Relaxed structures: R-3m RbTmO2(10-14) on Fd-3m Si(111)

2 cells of RbTmO2(10-14) on 4 of Si(111), with [1-210] along [1-21]; the film is strained by +1.6% and −2.3% in the plane and +0.3% along its normal. The learned potential PET-MAD placed the film on the substrate, for up to three pairs of terminations. DFT then relaxed up to 6 Å on each side of the interface, with the rest of the substrate held and the rest of the film rigid, and the same atoms of each slab alone.

The interface (4 H, 32 O, 16 Rb, 64 Si and 16 Tm atoms), relaxed in r2SCAN+rVV10:
132
Lattice="0 6.6516 0 -7.6806 0 0 0 0 60.48" pbc="T T F"
H -7.669 0.006 7.575
H -3.829 0.006 7.575
H -5.749 3.332 7.575
H -1.909 3.332 7.575
Si -7.672 0.004 9.068
Si -3.832 0.004 9.068
Si -5.752 3.33 9.068
Si -1.912 3.33 9.068
Si -5.753 1.111 9.825
Si -1.913 1.111 9.825
Si -7.673 4.437 9.825
Si -3.833 4.437 9.825
Si -5.751 1.112 12.174
Si -1.911 1.112 12.174
Si -7.671 4.438 12.174
Si -3.831 4.438 12.174
Si -7.671 2.22 12.953
Si -3.831 2.22 12.953
Si -5.751 5.546 12.953
Si -1.911 5.546 12.953
Si -3.84 2.217 15.3
Si 0 2.217 15.3
Si -5.76 5.543 15.3
Si -1.92 5.543 15.3
Si -3.84 0 16.084
Si 0 0 16.084
Si -5.76 3.326 16.084
Si -1.92 3.326 16.084
Si -3.84 0 18.435
Si 0 0 18.435
Si -5.76 3.326 18.435
Si -1.92 3.326 18.435
Si -5.76 1.109 19.219
Si -1.92 1.109 19.219
Si -3.84 4.434 19.219
Si 0 4.434 19.219
Si -5.76 1.109 21.571
Si -1.92 1.109 21.571
Si -3.84 4.434 21.571
Si 0 4.434 21.571
Si -3.84 2.217 22.355
Si 0 2.217 22.355
Si -5.76 5.543 22.355
Si -1.92 5.543 22.355
Si -3.84 2.217 24.707
Si 0 2.217 24.707
Si -5.76 5.543 24.707
Si -1.92 5.543 24.707
Si -3.84 0 25.491
Si 0 0 25.491
Si -5.76 3.326 25.491
Si -1.92 3.326 25.491
Si -5.758 3.312 27.821
Si -3.845 6.627 27.849
Si -1.887 3.334 27.851
Si -0.059 6.651 27.877
Si -5.777 1.085 28.561
Si -3.837 4.388 28.602
Si -1.993 1.152 28.695
Si -7.63 4.435 28.672
Si -5.897 1.12 30.892
Si -3.735 4.418 30.947
Si -7.599 4.427 31.043
Si -2.058 1.171 31.072
Si -5.578 5.585 31.726
Si -1.849 5.579 31.697
Si -0.055 2.185 31.857
Si -4.16 2.266 31.944
O -5.293 5.644 33.429
O -4.682 2.315 33.629
Rb -2.203 3.832 34.244
Rb -2.257 0.61 34.337
Tm -6.422 0.688 34.334
Tm -6.403 3.945 34.356
O -7.66 5.634 34.859
O -0.003 2.324 34.988
O -6.021 0.644 36.57
O -6.01 3.981 36.56
Rb -3.646 2.309 36.948
Tm -7.539 5.635 37.032
Rb -3.633 5.625 36.99
Tm -7.52 2.307 37.083
O -1.326 0.637 37.351
O -1.326 3.978 37.353
O -7.532 2.275 39.316
O -7.532 5.601 39.316
Rb -5.225 0.667 39.582
Tm -1.383 0.665 39.581
Rb -5.225 3.993 39.582
Tm -1.383 3.991 39.581
O -2.917 2.384 39.846
O -2.917 5.71 39.846
O -1.407 0.612 41.841
O -1.407 3.938 41.841
Rb -6.78 2.33 42.107
Tm -2.939 2.328 42.106
Rb -6.78 5.655 42.107
Tm -2.939 5.654 42.106
O -4.473 0.721 42.371
O -4.473 4.047 42.371
O -2.962 2.275 44.366
O -2.962 5.601 44.366
Tm -4.495 0.665 44.631
Rb -0.655 0.667 44.633
Tm -4.495 3.991 44.631
Rb -0.655 3.993 44.633
O -6.029 2.384 44.897
O -6.029 5.71 44.897
O -4.518 0.612 46.892
O -4.518 3.938 46.892
Tm -6.05 2.328 47.157
Rb -2.211 2.33 47.158
Tm -6.05 5.654 47.157
Rb -2.211 5.655 47.158
O -7.585 0.721 47.422
O -7.585 4.047 47.422
O -6.114 2.356 49.477
O -6.114 5.682 49.477
Tm -7.602 0.691 49.764
Rb -3.867 0.688 49.766
Tm -7.602 4.017 49.764
Rb -3.867 4.013 49.766
O -1.487 2.355 49.972
O -1.487 5.681 49.972
O -0.08 0.689 52.062
O -0.08 4.015 52.062
Tm -1.667 2.354 52.163
Tm -1.667 5.68 52.163
O -3.097 0.688 52.428
O -3.097 4.014 52.428
Rb -5.458 2.353 52.728
Rb -5.458 5.679 52.728

The strained slab of R-3m RbTmO2(10-14) alone (32 O, 16 Rb and 16 Tm atoms), relaxed in r2SCAN+rVV10:
64
Lattice="0 6.6516 0 -7.6806 0 0 0 0 32" pbc="T T F"
Rb -2.057 0.612 6.826
Rb -2.057 3.937 6.826
O -4.497 2.274 7.075
O -4.497 5.6 7.075
Tm -5.883 0.612 7.349
Tm -5.883 3.937 7.349
O -7.424 2.274 7.428
O -7.424 5.6 7.428
O -6.059 0.611 9.473
O -6.059 3.937 9.473
Tm -7.586 2.275 9.683
Rb -3.642 2.278 9.685
Tm -7.586 5.601 9.683
Rb -3.642 5.604 9.685
O -1.365 0.613 9.94
O -1.365 3.938 9.94
O -7.595 2.245 11.946
O -7.595 5.571 11.946
Rb -5.288 0.637 12.212
Tm -1.446 0.636 12.211
Rb -5.288 3.963 12.212
Tm -1.446 3.962 12.211
O -2.981 2.355 12.477
O -2.981 5.68 12.477
O -1.47 0.582 14.472
O -1.47 3.908 14.472
Rb -6.844 2.3 14.738
Tm -3.002 2.299 14.736
Rb -6.844 5.626 14.738
Tm -3.002 5.625 14.736
O -4.536 0.692 15.002
O -4.536 4.018 15.002
O -3.026 2.245 16.997
O -3.026 5.571 16.997
Tm -4.558 0.636 17.262
Rb -0.719 0.637 17.263
Tm -4.558 3.962 17.262
Rb -0.719 3.963 17.263
O -6.092 2.355 17.527
O -6.092 5.68 17.527
O -4.582 0.582 19.522
O -4.582 3.908 19.522
Tm -6.114 2.299 19.787
Rb -2.275 2.3 19.788
Tm -6.114 5.625 19.787
Rb -2.275 5.626 19.788
O -7.648 0.692 20.053
O -7.648 4.018 20.053
O -6.178 2.327 22.107
O -6.178 5.653 22.107
Tm -7.665 0.662 22.395
Rb -3.931 0.658 22.396
Tm -7.665 3.987 22.395
Rb -3.931 3.984 22.396
O -1.551 2.325 22.602
O -1.551 5.651 22.602
O -0.143 0.66 24.692
O -0.143 3.986 24.692
Tm -1.731 2.325 24.793
Tm -1.731 5.651 24.793
O -3.16 0.659 25.059
O -3.16 3.985 25.059
Rb -5.522 2.324 25.358
Rb -5.522 5.649 25.358
